Relaxed point defects in MgCd2ZnTe4 (I-4)

Each is one defect in a periodic cell, named by the atoms that it adds and removes. Nearby atoms may have rearranged, and its site needn't be the most stable one. Unless it was free, the lattice is the bulk crystal's, which may come from another functional.

One Te vacancy (Cd12Mg6Te23Zn6, charge +2), relaxed in r2SCAN:
47
Lattice="3.2118 -9.6354 -6.4156 3.2118 9.6354 -6.4156 9.6354 -3.2118 6.4156" pbc="T T T"
Cd 6.451 -3.192 -9.593
Zn 9.605 0.007 -9.635
Te 4.73 -1.559 -8.064
Te 11.136 -1.502 -8.07
Te 8.113 1.554 -8.105
Te 4.742 4.862 -8.082
Te 8.128 -4.898 -8.034
Mg 9.656 -3.194 -6.468
Cd 6.452 0.014 -6.479
Mg 9.601 3.18 -6.452
Mg 3.218 -9.619 -6.411
Cd 6.357 -6.44 -6.43
Mg 3.231 -3.2 -6.392
Te 4.891 -4.713 -4.762
Te 7.941 -1.736 -4.804
Te 14.374 -1.718 -4.766
Te 4.853 1.661 -4.798
Te 11.314 1.747 -4.782
Te 8.007 4.775 -4.806
Te 4.884 8.119 -4.781
Te 7.938 -8.072 -4.741
Te 11.249 -4.682 -4.724
Cd 10.042 -0.399 -3.619
Zn 6.037 3.617 -3.632
Cd 3.209 -6.426 -3.255
Cd 9.649 -6.444 -3.163
Zn 6.451 -3.262 -3.198
Zn 12.875 -3.223 -3.178
Cd 3.139 0.028 -3.205
Cd 9.618 6.459 -3.151
Te 4.93 -1.633 -1.739
Te 1.475 1.675 -1.659
Te 11.361 4.766 -1.689
Te 11.357 -8.067 -1.631
Te 7.92 -4.787 -1.649
Te 11.359 -1.721 -1.594
Cd 3.213 -3.17 -0.074
Cd 9.666 -9.625 -0.012
Cd 9.608 -3.285 0
Mg 12.865 0.012 -0.042
Mg 6.068 -0.388 0.376
Cd 10.046 3.577 0.412
Te 11.18 -4.927 1.661
Te 8.137 -1.539 1.681
Te 11.229 1.455 1.691
Zn 9.682 -6.452 3.224
Zn 9.605 0.033 3.247

One Mg vacancy (Cd12Mg5Te24Zn6, charge -2), relaxed in r2SCAN:
47
Lattice="3.2118 -9.6354 -6.4156 3.2118 9.6354 -6.4156 9.6354 -3.2118 6.4156" pbc="T T T"
Cd 6.515 -3.13 -9.716
Zn 9.602 -0.121 -9.661
Cd 6.321 3.137 -9.692
Te 8.118 -4.874 -8.079
Te 4.71 -1.557 -8.086
Te 11.177 -1.563 -8.059
Te 8.135 1.54 -8.093
Te 4.735 4.884 -8.074
Cd 6.35 -6.499 -6.524
Cd 6.417 0.001 -6.453
Mg 3.212 -3.215 -6.413
Mg 9.66 -3.229 -6.424
Mg 3.213 3.249 -6.414
Mg 9.622 3.192 -6.42
Cd 12.921 -0.084 -6.323
Cd 6.354 6.498 -6.332
Te 14.507 -1.847 -4.874
Te 4.781 8.269 -4.875
Te 7.947 -8.132 -4.77
Te 4.872 -4.754 -4.772
Te 11.316 -4.729 -4.76
Te 7.968 -1.713 -4.774
Te 4.863 1.691 -4.767
Te 11.308 1.699 -4.766
Te 7.98 4.73 -4.768
Zn 12.907 -3.125 -3.267
Cd 9.649 -6.454 -3.226
Zn 6.398 -3.226 -3.219
Cd 9.63 0.01 -3.209
Zn 6.42 3.216 -3.225
Cd 3.118 0.081 -3.141
Zn 12.757 3.26 -3.133
Cd 9.719 6.326 -3.123
Te 7.933 -4.768 -1.656
Te 4.898 -1.663 -1.664
Te 11.339 -8.106 -1.641
Te 11.34 -1.66 -1.646
Te 7.927 1.673 -1.639
Te 1.364 1.548 -1.545
Te 11.487 4.87 -1.528
Cd 9.721 3.282 -0.085
Cd 9.632 -3.211 0.025
Mg 6.411 -0.012 0.011
Te 11.179 -4.931 1.663
Te 8.083 -1.504 1.671
Te 11.182 1.529 1.658
Zn 9.732 -0.049 3.262

One interstitial Te atom (Cd12Mg6Te25Zn6, charge -2), loosely relaxed in r2SCAN:
49
Lattice="3.2118 -9.6354 -6.4156 3.2118 9.6354 -6.4156 9.6354 -3.2118 6.4156" pbc="T T T"
Cd 6.138 -3.294 -9.633
Zn 9.289 -0.317 -9.476
Te 7.928 -4.947 -8.253
Te 4.748 4.932 -8.071
Te 11.015 -1.755 -7.976
Te 4.782 -1.48 -7.909
Te 8.071 1.506 -7.93
Cd 6.443 -6.616 -6.382
Mg 9.79 -3.794 -6.354
Mg 3.24 -3.216 -6.367
Mg 15.962 -3.249 -6.406
Mg 3.234 3.363 -6.33
Cd 6.523 -0.095 -6.2
Te 9.908 -6.618 -5.771
Te 8.152 -1.979 -4.891
Te 11.424 1.696 -4.878
Te 5.015 -4.663 -4.782
Te 4.794 1.65 -4.798
Te 7.946 4.687 -4.836
Te 4.618 7.929 -4.778
Te 14.642 -1.444 -4.734
Te 7.467 -8.572 -4.647
Te 11.962 -4.148 -4.54
Cd 9.841 -0.208 -3.523
Zn 6.386 3.117 -3.263
Cd 9.554 6.442 -3.267
Zn 6.524 -3.161 -3.19
Cd 3.172 -0.02 -3.166
Cd 3.424 -6.267 -3.132
Cd 10.231 -5.929 -3.119
Zn 13.226 -2.75 -2.887
Te 8.022 1.352 -2.151
Te 8.029 -4.767 -1.677
Te 4.973 -1.623 -1.655
Te 1.387 1.616 -1.693
Te 11.238 4.73 -1.697
Te 11.382 -8.075 -1.635
Te 11.378 -1.498 -1.51
Cd 9.638 -9.744 -0.12
Cd 9.387 3.156 -0.149
Mg 6.486 -6.435 -0.031
Cd 3.236 -3.13 0.001
Cd 9.597 -3.122 0.022
Mg 6.32 0.3 -0.026
Te 11.157 -4.899 1.637
Te 7.941 -1.436 1.586
Te 10.984 1.51 1.561
Zn 9.616 -6.404 3.204
Zn 9.552 -0.033 3.15

One interstitial Te atom (Cd12Mg6Te25Zn6, charge -1, atomic moments summing to 0.6 μB), loosely relaxed in r2SCAN:
49
Lattice="3.2118 -9.6354 -6.4156 3.2118 9.6354 -6.4156 9.6354 -3.2118 6.4156" pbc="T T T"
Cd 6.187 -3.301 -9.706
Zn 9.478 -0.226 -9.433
Te 4.774 4.931 -8.07
Te 4.808 -1.527 -7.959
Te 8.166 1.557 -7.988
Te 11.073 -1.715 -7.94
Cd 6.327 -6.443 -6.566
Cd 12.867 -0.089 -6.451
Mg 3.241 3.325 -6.388
Mg 3.223 9.596 -6.436
Mg 9.661 -3.71 -6.323
Mg 3.277 -3.184 -6.328
Cd 6.549 -0.053 -6.315
Te 9.516 -6.786 -5.427
Te 7.158 -8.818 -5.208
Te 5.015 -4.692 -4.771
Te 8.135 -1.858 -4.842
Te 4.865 1.679 -4.828
Te 11.433 1.725 -4.827
Te 7.979 4.743 -4.819
Te 14.62 -1.553 -4.749
Te 4.7 7.968 -4.723
Te 11.762 -4.335 -4.569
Cd 9.818 -0.097 -3.414
Zn 6.428 3.182 -3.308
Cd 3.371 -6.308 -3.164
Zn 6.554 -3.192 -3.221
Cd 3.235 -0.004 -3.209
Cd 9.609 6.419 -3.192
Zn 13.204 -2.905 -2.99
Cd 10.134 -6.043 -2.872
Te 8.052 1.542 -2.003
Te 4.796 4.734 -1.87
Te 1.378 1.625 -1.805
Te 5.005 -1.67 -1.734
Te 8.011 -4.709 -1.588
Te 11.408 -1.572 -1.583
Te 11.272 4.72 -1.628
Te 11.455 -8.12 -1.539
Mg 6.405 0.202 -0.105
Mg 6.498 -6.403 0.027
Cd 3.254 -3.11 -0.014
Cd 9.325 3.2 -0.006
Cd 9.635 -3.082 0.069
Te 11.002 1.487 1.538
Te 11.174 -4.882 1.646
Te 7.919 -1.441 1.605
Zn 9.529 -0.016 3.114
Zn 9.645 -6.373 3.24

One interstitial Mg atom (Cd12Mg7Te24Zn6, charge +2), relaxed in r2SCAN:
49
Lattice="3.2118 -9.6354 -6.4156 3.2118 9.6354 -6.4156 9.6354 -3.2118 6.4156" pbc="T T T"
Cd 6.594 -3.203 -9.628
Zn 9.628 -0.006 -9.625
Te 8.145 -4.921 -8.055
Te 11.163 -1.554 -8.106
Te 4.732 -1.545 -8.055
Te 8.122 1.542 -8.092
Te 4.724 4.9 -8.068
Mg 9.59 -3.162 -6.501
Mg 3.287 3.168 -6.496
Cd 6.41 -6.429 -6.405
Mg 9.607 3.215 -6.429
Mg 3.214 -3.208 -6.277
Cd 12.709 -0.087 -6.299
Cd 6.555 0.101 -6.288
Te 7.95 -8.158 -4.786
Te 11.298 -4.742 -4.779
Te 7.988 -1.746 -4.755
Te 14.416 -1.692 -4.767
Te 4.847 1.702 -4.751
Te 11.285 1.742 -4.763
Te 7.965 4.718 -4.772
Te 4.901 8.148 -4.796
Te 4.897 -4.736 -4.741
Cd 3.204 -6.396 -3.189
Cd 9.454 -6.428 -3.198
Mg 12.851 -6.428 -3.245
Zn 6.394 -3.2 -3.191
Zn 12.842 -3.105 -3.21
Cd 3.205 -0.019 -3.19
Cd 9.636 0.012 -3.239
Zn 6.434 3.217 -3.244
Te 4.913 -1.659 -1.652
Te 11.315 -1.651 -1.654
Te 7.894 1.632 -1.694
Te 11.371 4.785 -1.686
Te 11.327 -8.082 -1.639
Te 7.899 -4.727 -1.627
Te 1.517 1.662 -1.645
Cd 9.633 3.206 -0.209
Cd 3.235 -3.213 -0.007
Cd 9.635 -3.216 0.005
Mg 0.004 0.005 -0.008
Mg 6.417 -0.012 -0.007
Te 8.08 -1.512 1.633
Te 11.182 1.519 1.634
Te 11.161 -4.897 1.669
Zn 9.647 -6.43 3.205
Cd 6.433 -3.233 3.168
Zn 9.627 -0.114 3.207

Te in place of one Mg atom (Cd12Mg5Te25Zn6, charge +2), loosely relaxed in r2SCAN:
48
Lattice="3.2118 -9.6354 -6.4156 3.2118 9.6354 -6.4156 9.6354 -3.2118 6.4156" pbc="T T T"
Cd 6.323 -3.283 -9.539
Te 8.136 -4.881 -8.08
Te 11.117 -1.556 -8.071
Te 4.7 4.856 -8.059
Te 4.718 -1.535 -8.05
Te 8.125 1.544 -8.049
Te 3.227 -9.616 -6.414
Mg 3.213 -3.206 -6.415
Mg 9.609 -3.209 -6.406
Cd 6.433 -0.006 -6.395
Mg 3.213 3.166 -6.415
Cd 6.492 -6.359 -6.334
Te 7.988 -8.137 -4.77
Te 4.879 -4.692 -4.763
Te 11.286 -4.722 -4.777
Te 7.965 -1.708 -4.764
Te 4.889 1.702 -4.763
Te 7.968 4.705 -4.756
Te 14.272 -1.579 -4.66
Te 11.282 1.712 -4.744
Te 4.971 7.984 -4.646
Cd 3.299 -0.088 -3.28
Zn 6.467 -9.556 -3.168
Cd 9.618 -6.408 -3.21
Zn 12.781 -3.299 -3.158
Zn 6.45 -3.217 -3.208
Cd 9.615 -0.016 -3.218
Zn 6.419 3.199 -3.209
Cd 3.299 -6.36 -3.15
Te 1.624 1.78 -1.776
Te 11.246 4.669 -1.758
Te 11.332 -8.062 -1.656
Te 7.929 -4.763 -1.658
Te 4.951 -1.67 -1.651
Te 11.342 -1.66 -1.677
Te 7.938 1.669 -1.671
Cd 9.559 -9.552 -0.085
Cd 3.282 -3.28 -0.083
Mg 6.435 -6.409 -0.003
Cd 9.643 -3.222 -0.046
Mg 6.444 0.011 -0.012
Cd 9.574 3.145 0.071
Te 11.181 -4.907 1.631
Te 8.105 -1.519 1.622
Te 11.19 1.467 1.648
Zn 9.721 -6.477 3.139
Cd 6.358 -3.127 3.119
Zn 9.532 0.056 3.157

Te in place of one Mg atom (Cd12Mg5Te25Zn6, charge +1, atomic moments summing to 0.6 μB), loosely relaxed in r2SCAN:
48
Lattice="3.2118 -9.6354 -6.4156 3.2118 9.6354 -6.4156 9.6354 -3.2118 6.4156" pbc="T T T"
Zn 9.695 0.002 -9.558
Cd 6.313 -3.328 -9.544
Te 8.165 -4.874 -8.073
Te 4.711 -1.556 -8.052
Te 11.172 -1.587 -8.056
Te 8.131 1.535 -8.079
Te 4.68 4.882 -8.051
Cd 6.465 -6.389 -6.412
Mg 9.635 -3.204 -6.398
Cd 6.444 -0.009 -6.423
Te 3.55 -9.266 -6.061
Te 7.946 -8.153 -4.777
Te 11.287 -4.754 -4.786
Te 4.867 -4.732 -4.779
Te 7.958 -1.718 -4.767
Te 4.897 1.696 -4.79
Te 11.273 1.7 -4.759
Te 7.974 4.692 -4.767
Te 14.195 -1.551 -4.579
Te 5.011 7.911 -4.581
Cd 3.268 -0.092 -3.328
Cd 9.598 -6.425 -3.232
Zn 6.414 -3.227 -3.224
Cd 9.606 -0.01 -3.22
Zn 6.422 3.194 -3.218
Cd 3.245 -6.359 -3.136
Zn 12.743 -3.315 -3.145
Te 1.649 1.818 -1.899
Te 11.329 -8.077 -1.681
Te 7.913 -4.767 -1.673
Te 4.919 -1.67 -1.673
Te 11.315 -1.665 -1.657
Te 7.926 1.664 -1.668
Te 11.348 4.755 -1.695
Cd 9.577 -9.567 -0.072
Cd 3.27 -3.284 -0.073
Mg 6.426 -6.429 -0.012
Mg 12.835 -6.439 -0.004
Cd 9.618 -3.223 -0.029
Mg 6.41 0.011 -0.025
Mg 12.845 -0.034 -0.003
Cd 9.642 3.226 -0.05
Te 11.153 -4.942 1.616
Te 8.049 -1.53 1.604
Te 11.162 1.494 1.597
Zn 9.52 0.056 3.086
Zn 9.626 -6.439 3.185
Cd 6.426 -3.231 3.177

Mg in place of one Te atom (Cd12Mg7Te23Zn6, charge +2), relaxed in r2SCAN:
48
Lattice="3.2118 -9.6354 -6.4156 3.2118 9.6354 -6.4156 9.6354 -3.2118 6.4156" pbc="T T T"
Cd 6.329 -3.2 -9.569
Zn 9.59 0.019 -9.61
Te 8.063 1.516 -8.071
Te 4.646 4.803 -8.065
Te 11.053 -1.557 -8.034
Te 4.693 -1.522 -8.014
Te 8.089 -4.804 -7.938
Cd 12.863 -0.086 -6.478
Cd 6.355 -6.469 -6.411
Mg 3.244 -3.237 -6.379
Mg 16.004 -3.228 -6.314
Cd 6.518 -0.105 -6.349
Mg 9.666 -3.167 -6.211
Te 11.4 -4.956 -4.957
Te 7.976 4.728 -4.776
Te 7.936 -8.093 -4.712
Te 4.909 -4.723 -4.733
Te 14.331 -1.715 -4.726
Te 4.885 1.636 -4.732
Te 11.243 1.67 -4.72
Te 4.845 8.083 -4.72
Te 8.107 -1.534 -4.508
Zn 5.932 3.626 -3.511
Zn 12.795 -3.36 -3.306
Zn 6.518 -3.226 -3.252
Cd 3.202 -6.419 -3.223
Cd 9.706 -6.401 -3.224
Cd 3.155 0.012 -3.149
Mg 9.434 3.064 -3.075
Cd 9.484 0.263 -2.489
Te 7.964 -4.784 -1.672
Te 4.94 -1.689 -1.692
Te 11.318 -1.749 -1.677
Te 11.324 -8.081 -1.604
Te 1.44 1.605 -1.59
Te 11.281 4.679 -1.628
Cd 3.027 -3.083 -0.188
Cd 9.506 2.569 -0.242
Mg 6.462 -6.493 -0.127
Cd 9.666 -3.293 0.003
Mg 12.81 -0.127 0.016
Mg 6.119 -0.336 0.347
Te 11.221 -4.935 1.678
Te 8.151 -1.542 1.681
Te 11.19 1.41 1.699
Zn 9.67 -6.425 3.168
Cd 6.434 -3.1 3.296
Zn 9.619 0.002 3.302

Mg in place of one Te atom (Cd12Mg7Te23Zn6, charge +4), relaxed in r2SCAN:
48
Lattice="3.2118 -9.6354 -6.4156 3.2118 9.6354 -6.4156 9.6354 -3.2118 6.4156" pbc="T T T"
Mg 6.469 0.097 -12.624
Zn 9.559 0.03 -9.635
Cd 6.404 -3.263 -9.501
Te 8.023 1.504 -8.108
Te 8.101 -4.964 -7.986
Te 4.688 -1.612 -8.019
Te 11.012 -1.508 -8.013
Te 4.72 4.799 -8.015
Cd 6.411 -0.043 -6.46
Cd 6.299 -6.491 -6.411
Mg 9.606 -3.269 -6.417
Mg 3.194 -3.23 -6.341
Te 4.853 -4.752 -4.754
Te 7.878 -1.795 -4.801
Te 4.809 1.589 -4.789
Te 7.957 4.723 -4.759
Te 7.892 -8.098 -4.726
Te 11.201 -4.698 -4.653
Te 14.298 -1.741 -4.657
Te 11.27 1.67 -4.739
Te 4.842 8.051 -4.696
Cd 10.001 -0.589 -3.583
Zn 5.902 3.544 -3.602
Mg 9.749 3.342 -3.264
Cd 3.189 -6.421 -3.248
Zn 6.413 -3.332 -3.202
Cd 3.109 0.002 -3.156
Cd 9.583 -6.485 -3.147
Zn 12.811 -3.282 -3.076
Te 4.95 -1.65 -1.74
Te 11.312 -8.065 -1.599
Te 7.897 -4.802 -1.63
Te 1.407 1.618 -1.623
Te 11.318 4.762 -1.594
Te 11.325 -1.761 -1.508
Mg 6.35 -6.507 -0.165
Cd 3.056 -2.992 -0.209
Cd 9.779 -9.835 -0.141
Mg 12.823 -0.03 0.021
Cd 9.551 -3.32 0.05
Mg 6.049 -0.378 0.382
Cd 10.031 3.552 0.626
Te 11.148 -4.939 1.695
Te 8.116 -1.529 1.697
Te 11.213 1.393 1.765
Zn 9.784 -6.482 3.263
Cd 6.356 -3 3.295
Zn 9.557 0.011 3.31

Mg in place of one Te atom (Cd12Mg7Te23Zn6, charge -2), relaxed in r2SCAN:
48
Lattice="3.2118 -9.6354 -6.4156 3.2118 9.6354 -6.4156 9.6354 -3.2118 6.4156" pbc="T T T"
Cd 6.419 3.192 -9.611
Cd 6.488 -3.169 -9.528
Te 8.17 -4.893 -8.068
Te 11.188 -1.597 -8.118
Te 4.689 -1.511 -8.073
Te 4.757 4.921 -8.062
Te 8.15 1.54 -8.043
Cd 6.451 -6.387 -6.376
Mg 9.667 -3.247 -6.395
Cd 6.437 -0.057 -6.391
Te 11.425 1.617 -4.871
Te 4.787 1.651 -4.867
Te 7.991 -1.751 -4.782
Te 14.441 -1.744 -4.794
Te 4.915 8.107 -4.779
Te 8.018 -8.108 -4.747
Te 4.854 -4.698 -4.732
Te 11.369 -4.661 -4.722
Te 8.041 4.612 -4.659
Zn 6.467 -9.623 -3.213
Cd 9.66 -6.35 -3.223
Zn 6.424 -3.174 -3.18
Zn 12.798 -3.105 -3.169
Cd 3.261 -0.102 -3.201
Zn 12.776 3.214 -3.241
Cd 9.307 0.315 -3.147
Mg 8.278 2.701 -2.406
Zn 5.62 2.01 -2.3
Te 11.254 -1.505 -1.755
Te 11.434 -8.079 -1.721
Te 11.141 4.591 -1.656
Te 7.954 -4.726 -1.627
Te 1.529 1.575 -1.603
Te 5.066 -1.583 -1.539
Mg 6.756 0.658 -0.293
Cd 9.742 -9.666 -0.112
Mg 12.768 6.258 -0.062
Mg 6.509 -6.433 0.037
Mg 12.84 -6.404 0.003
Cd 3.341 -3.24 0.032
Cd 9.682 -3.096 -0.034
Mg 12.802 0.029 -0.044
Cd 9 2.496 0.287
Te 8.103 -1.317 1.516
Te 11.146 -4.898 1.638
Te 11.299 1.529 1.733
Cd 6.565 -3.164 3.056
Zn 9.759 -0.054 3.186

Mg in place of one Te atom (Cd12Mg7Te23Zn6, charge -4), loosely relaxed in r2SCAN:
48
Lattice="3.2118 -9.6354 -6.4156 3.2118 9.6354 -6.4156 9.6354 -3.2118 6.4156" pbc="T T T"
Cd 6.44 -3.351 -9.552
Zn 9.595 0.017 -9.577
Cd 6.395 3.214 -9.611
Te 8.247 -4.912 -8.102
Te 4.724 -1.553 -8.09
Te 4.655 4.868 -8.085
Te 11.118 -1.58 -8.04
Te 8.101 1.584 -8.011
Cd 6.55 -6.375 -6.445
Mg 9.582 -3.267 -6.34
Cd 6.321 0.004 -6.347
Te 11.43 -4.747 -4.86
Te 4.859 -4.734 -4.778
Te 14.394 -1.704 -4.793
Te 7.983 -1.645 -4.787
Te 4.946 1.831 -4.752
Te 11.28 1.785 -4.785
Te 8.064 4.787 -4.801
Te 7.944 -8.178 -4.719
Te 4.846 8.11 -4.736
Cd 9.71 -6.376 -3.35
Zn 6.422 -3.127 -3.292
Cd 3.339 0.086 -3.278
Zn 12.76 -3.217 -3.185
Mg 9.143 2.783 -2.891
Cd 8.577 0.026 -2.195
Zn 6.625 2.068 -2.108
Te 8.002 -4.685 -1.758
Te 11.338 -1.551 -1.784
Te 11.358 -8.089 -1.678
Te 4.889 -1.671 -1.64
Te 1.56 1.655 -1.627
Te 11.322 4.649 -1.595
Mg 6.508 -6.286 -0.074
Cd 9.691 -3.052 -0.085
Mg 6.566 0.178 -0.138
Cd 8.581 2.26 -0.128
Cd 9.6 -9.604 -0.017
Mg 12.852 -6.405 -0.025
Cd 3.186 -3.214 -0.043
Mg 12.771 -0.06 0.047
Te 11.23 -4.826 1.599
Te 11.149 1.591 1.608
Te 8.093 -1.487 1.693
Zn 9.654 -6.322 3.129
Cd 6.537 -3.212 3.24
Zn 9.756 0.015 3.166
Mg 9.633 -3.245 6.377

Mg in place of one Te atom (Cd12Mg7Te23Zn6, charge +1, atomic moments summing to 0.4 μB), relaxed in r2SCAN:
48
Lattice="3.2118 -9.6354 -6.4156 3.2118 9.6354 -6.4156 9.6354 -3.2118 6.4156" pbc="T T T"
Cd 6.302 -3.227 -9.624
Zn 9.63 -0.012 -9.626
Cd 6.395 3.204 -9.634
Te 8.116 1.536 -8.087
Te 8.04 -4.873 -7.986
Te 11.098 -1.568 -8.037
Te 4.675 -1.54 -8.044
Te 4.743 4.889 -8.032
Mg 3.222 -3.231 -6.372
Cd 6.48 -0.066 -6.443
Cd 6.346 -6.504 -6.328
Mg 9.677 -3.258 -6.325
Mg 15.968 -3.327 -6.343
Te 11.369 -4.873 -4.857
Te 4.832 1.634 -4.799
Te 11.34 1.699 -4.762
Te 7.981 -8.123 -4.7
Te 4.884 -4.708 -4.701
Te 7.998 -1.7 -4.71
Te 14.358 -1.745 -4.728
Te 8.019 4.664 -4.69
Te 4.869 8.062 -4.724
Zn 5.929 3.572 -3.54
Cd 9.655 -6.365 -3.184
Zn 12.759 -3.286 -3.239
Zn 6.44 -3.197 -3.166
Cd 3.208 -0.001 -3.095
Cd 9.452 0.051 -2.974
Mg 9.369 2.879 -2.864
Te 11.308 -1.674 -1.676
Te 11.356 -8.083 -1.63
Te 7.95 -4.728 -1.607
Te 5.084 -1.53 -1.581
Te 1.442 1.576 -1.552
Te 11.195 4.584 -1.575
Cd 9.695 -9.706 -0.056
Mg 6.474 -6.479 -0.072
Cd 3.22 -3.055 -0.115
Mg 12.795 -0.01 -0.01
Cd 8.767 2.212 0.004
Cd 9.682 -3.21 0.051
Mg 6.602 0.189 0.091
Te 11.126 1.479 1.629
Te 11.233 -4.9 1.706
Te 8.136 -1.503 1.704
Zn 9.67 -6.37 3.221
Cd 6.512 -3.119 3.321
Zn 9.708 -0.008 3.277

Mg in place of one Te atom (Cd12Mg7Te23Zn6, charge +3, atomic moments summing to 0.3 μB), relaxed in r2SCAN:
48
Lattice="3.2118 -9.6354 -6.4156 3.2118 9.6354 -6.4156 9.6354 -3.2118 6.4156" pbc="T T T"
Mg 6.43 0.019 -12.695
Cd 6.382 -3.24 -9.558
Zn 9.589 0.018 -9.612
Te 8.068 1.525 -8.082
Te 8.082 -4.91 -7.978
Te 4.692 -1.586 -8.037
Te 11.06 -1.535 -8.032
Te 4.705 4.817 -8.034
Cd 6.416 -0.029 -6.455
Cd 6.316 -6.479 -6.403
Mg 3.212 -3.228 -6.365
Mg 9.616 -3.224 -6.382
Te 4.829 1.616 -4.759
Te 7.911 -8.094 -4.722
Te 4.868 -4.734 -4.742
Te 11.252 -4.748 -4.736
Te 7.911 -1.723 -4.75
Te 14.337 -1.73 -4.7
Te 11.286 1.729 -4.75
Te 8 4.691 -4.715
Te 4.864 8.069 -4.705
Zn 5.973 3.53 -3.519
Cd 9.86 -0.32 -3.388
Cd 9.619 -6.458 -3.165
Cd 3.2 -6.426 -3.23
Zn 6.428 -3.287 -3.194
Zn 12.836 -3.285 -3.169
Cd 3.123 0.002 -3.147
Mg 9.43 2.957 -2.902
Te 4.924 -1.672 -1.698
Te 11.337 4.761 -1.665
Te 11.31 -8.074 -1.596
Te 7.92 -4.783 -1.641
Te 11.346 -1.754 -1.576
Te 1.42 1.626 -1.616
Cd 9.699 -9.759 -0.066
Mg 6.387 -6.465 -0.108
Cd 3.113 -3.109 -0.111
Cd 9.594 -3.291 0.025
Mg 12.82 -0.038 0.021
Mg 6.102 -0.326 0.34
Cd 9.79 3.296 0.251
Te 11.18 -4.928 1.675
Te 8.127 -1.521 1.68
Te 11.179 1.423 1.718
Zn 9.745 -6.445 3.233
Cd 6.402 -3.069 3.27
Zn 9.574 0.016 3.301

Mg in place of one Te atom (Cd12Mg7Te23Zn6, charge -1, atomic moments summing to 0.4 μB), relaxed in r2SCAN:
48
Lattice="3.2118 -9.6354 -6.4156 3.2118 9.6354 -6.4156 9.6354 -3.2118 6.4156" pbc="T T T"
Cd 6.371 -3.191 -9.674
Cd 6.426 3.162 -9.579
Zn 9.676 -0.012 -9.545
Te 8.118 -4.792 -8.071
Te 11.204 -1.596 -8.059
Te 4.699 -1.514 -8.088
Te 8.159 1.535 -8.007
Te 4.751 4.867 -8.039
Cd 6.451 -0.079 -6.388
Mg 3.262 3.165 -6.376
Cd 6.427 -6.313 -6.317
Mg 9.659 -3.223 -6.347
Cd 6.49 6.293 -6.312
Te 11.389 -4.787 -4.84
Te 14.466 -1.745 -4.792
Te 7.965 -8.109 -4.695
Te 4.832 -4.689 -4.701
Te 8.046 -1.681 -4.694
Te 5.028 1.734 -4.72
Te 11.386 1.659 -4.747
Te 4.949 8.108 -4.746
Te 8.103 4.623 -4.644
Zn 12.796 -3.19 -3.261
Cd 3.372 -0.104 -3.274
Cd 9.726 -6.407 -3.23
Zn 6.499 -3.222 -3.209
Cd 9.426 0.334 -2.945
Mg 7.602 2.551 -2.679
Zn 5.135 2.056 -1.79
Te 11.418 -8.122 -1.68
Te 8.006 -4.774 -1.655
Te 11.332 -1.557 -1.723
Te 1.652 1.665 -1.711
Te 11.39 4.782 -1.673
Te 4.973 -1.768 -1.58
Cd 9.373 2.933 -0.419
Mg 6.402 0.277 -0.233
Cd 9.671 -3.116 -0.052
Cd 9.699 -9.653 -0.014
Mg 6.533 -6.432 0.037
Mg 12.856 -6.409 -0.023
Mg 0.109 -0.018 -0.041
Te 8.087 -1.324 1.496
Te 11.17 1.573 1.517
Te 11.201 -4.875 1.613
Cd 6.561 -3.141 3.11
Zn 9.741 0.024 3.119
Zn 9.677 -6.401 3.193

Mg in place of one Te atom (Cd12Mg7Te23Zn6, charge -3, atomic moments summing to 0.4 μB), relaxed in r2SCAN:
48
Lattice="3.2118 -9.6354 -6.4156 3.2118 9.6354 -6.4156 9.6354 -3.2118 6.4156" pbc="T T T"
Cd 6.445 -3.131 -9.579
Cd 6.413 3.177 -9.601
Te 8.107 -4.811 -8.077
Te 11.203 -1.595 -8.104
Te 4.676 -1.509 -8.059
Te 8.168 1.54 -8.051
Te 4.743 4.906 -8.072
Cd 6.501 -6.416 -6.385
Mg 9.665 -3.244 -6.403
Cd 6.448 -0.052 -6.394
Te 4.825 1.692 -4.881
Te 8.083 -8.175 -4.823
Te 7.997 -1.75 -4.79
Te 14.427 -1.736 -4.793
Te 4.936 8.131 -4.782
Te 4.86 -4.741 -4.75
Te 11.364 -4.668 -4.725
Te 11.284 1.587 -4.736
Te 8.048 4.694 -4.71
Cd 9.651 -6.389 -3.265
Zn 6.522 -9.598 -3.227
Zn 6.422 -3.185 -3.223
Zn 12.789 -3.12 -3.166
Cd 3.294 -0.06 -3.241
Zn 12.769 3.206 -3.248
Cd 9.068 0.228 -2.804
Mg 8.264 2.844 -2.403
Zn 5.69 2.144 -2.298
Te 11.4 -8.106 -1.7
Te 7.953 -4.755 -1.653
Te 11.271 -1.549 -1.723
Te 5.061 -1.585 -1.601
Te 1.554 1.586 -1.621
Te 11.223 4.598 -1.601
Mg 6.925 0.576 -0.506
Mg 12.812 6.298 -0.06
Cd 9.652 -9.61 -0.028
Mg 12.843 -6.436 -0.006
Cd 3.349 -3.211 -0.02
Cd 9.678 -3.132 -0.02
Mg 12.798 0.02 -0.043
Mg 6.504 -6.425 0.054
Cd 8.945 2.467 0.257
Te 8.1 -1.372 1.544
Te 11.167 -4.925 1.639
Te 11.278 1.528 1.722
Cd 6.613 -3.198 3.12
Zn 9.749 -0.067 3.179
